RaSnH6 (R-3)

This crystal was derived from RaSnF6 (R-3; itself a constructed crystal) by replacing F by H.

HSE06: hybrid DFT (VASP), gave the structure
r2SCAN: meta-GGA DFT (VASP), relaxed for itself
PET-MAD-S 1.6+D3(BJ): machine-learned potential, relaxed for itself
PBEsol: plane-wave DFT (VASP), relaxed for itself

Computing times, on virtual CPUs of a shared Intel Xeon server
Method | k-points | One run
HSE06 (VASP) | 3×3×3 | 3.5 min on 1 CPU
PBEsol (VASP) | 6×6×6 | 71 s on 1 CPU
r2SCAN (VASP) | 6×6×6 | 2.8 min on 1 CPU
HSE06+BSE (VASP) | 5×5×5 | 3.3 min on 16 CPUs
PET-MAD-S 1.6+D3(BJ) | n/a | under 1 s on 1 CPU
One run is the wall time to compute the 8-atom cell from scratch, at fixed geometry with those k-points, plus any analysis of its bands, orbitals and charges, which differs between methods. Semilocal runs correct the energies, forces and stresses of HSE06 (VASP) for a coarse k-mesh, and a single run's time leaves them out. The time of a method with +BSE in its name includes its semilocal bands and screening, but not the run whose gap it borrows.

Spin-orbit coupling is left out of the properties listed below, though the crystal holds Ra. The HSE06 k-mesh is coarse, which can put its gap about 0.1 eV off.

The crystal is trigonal (R-3). Its primitive cell in JSON:
{"lattice_angstrom": [[3.6272, 2.0942, 2.3781], [-3.6272, 2.0942, 2.3781], [0.0, -4.1884, 2.3781]], "species": ["H", "H", "H", "H", "H", "H", "Sn", "Ra"], "fractional": [[0.7181, 0.8258, 0.4327], [0.2819, 0.1742, 0.5673], [0.4327, 0.7181, 0.8258], [0.5673, 0.2819, 0.1742], [0.8258, 0.4327, 0.7181], [0.1742, 0.5673, 0.2819], [0.5, 0.5, 0.5], [0.0, 0.0, 0.0]]}

Sn has 6 H at 1.86 Å.

At 0 K, PBEsol finds no imaginary vibration at the zone centre.

Property | HSE06 | r2SCAN | PET-MAD-S 1.6+D3(BJ) | PBEsol
Band gap (eV) | 2.38 | 1.92 | n/a | 1.32
Formation energy (eV/atom) | −0.026 | −0.074 | −0.020 | −0.054
Volume per atom (Å³) | 13.55 | 13.60 | 13.95 | 12.80
Bulk modulus (GPa) | 25 | 28 | 28 | 31
Harmonic-mean electron mass (m_e) | n/a | 0.279 | n/a | 0.249
Harmonic-mean hole mass (m_e) | n/a | 1.32 | n/a | 0.76

In HSE06 the gap is indirect; the conduction edge is mainly Sn s. Excitons were added by the Bethe-Salpeter equation (HSE06+BSE, in VASP), on r2SCAN bands moved rigidly to the gap of HSE06. The equation's k-mesh and limited bands can put its refractive index 5% off, or 10% near the absorption edge. HSE06's gap is often 1 to 3 eV too narrow in a wide-gap crystal, and about 1 eV in a thin film, which puts the excitons too low by as much, and an index up to 15% too high. In HSE06+BSE, the mean refractive index at 589 nm is 2.40.